Relaxed surfaces of TiTaAl4Li2 (P4/mmm)

Miller indices refer to the conventional cell with roughly a = 4.0 Å, c = 7.8 Å. A slab's termination, or an adsorbate's site, needn't be the most stable one. Unless it was free, the lattice is the bulk crystal's, which may come from another functional.

A (001) slab (8 Al, 4 Li, 2 Ta and 2 Ti atoms), relaxed in r2SCAN with the first 8 atoms held:
16
Lattice="4.1741 0 0 0 4.1741 0 0 0 27.2974" pbc="T T F"
Ti 0 0 10.957
Ta 2.087 2.087 10.957
Al 2.087 0 12.833
Al 0 2.087 12.833
Li 0 0 14.464
Li 2.087 2.087 14.464
Al 2.087 0 16.095
Al 0 2.087 16.095
Li 0 0 7.171
Li 2.087 2.087 7.221
Al 2.087 0 9.002
Al 0 2.087 9.002
Ti 0 0 17.991
Ta 2.087 2.087 17.99
Al 2.087 0 19.811
Al 0 2.087 19.811

A (001) slab (16 Al, 8 Li, 4 Ta and 4 Ti atoms), relaxed in r2SCAN:
32
Lattice="4.1741 0 0 0 8.3483 0 0 0 28.9285" pbc="T T F"
Li 0 0.047 7.119
Li 2.087 6.219 7.179
Al 2.087 0.04 8.93
Al 0 6.246 8.935
Al 0 2.098 9.109
Al 2.087 4.142 9.12
Ta 2.087 6.269 10.906
Ti 0 8.346 10.917
Ta 2.087 2.092 10.982
Ti 0 4.162 10.98
Al 0 2.075 12.839
Al 2.087 4.191 12.836
Al 0 6.265 12.823
Al 2.087 8.335 12.828
Li 2.087 2.088 14.451
Li 0 4.173 14.458
Li 2.087 6.262 14.477
Li 0 8.347 14.471
Al 2.087 0.017 16.093
Al 0 2.091 16.106
Al 2.087 4.161 16.1
Al 0 6.249 16.09
Ta 2.087 6.266 17.947
Ti 0 8.337 17.949
Ta 2.087 2.095 18.023
Ti 0 4.172 18.011
Al 0 6.272 19.82
Al 2.087 8.316 19.808
Al 0 2.072 19.993
Al 2.087 4.214 19.999
Li 2.087 2.045 21.75
Li 0 4.221 21.81
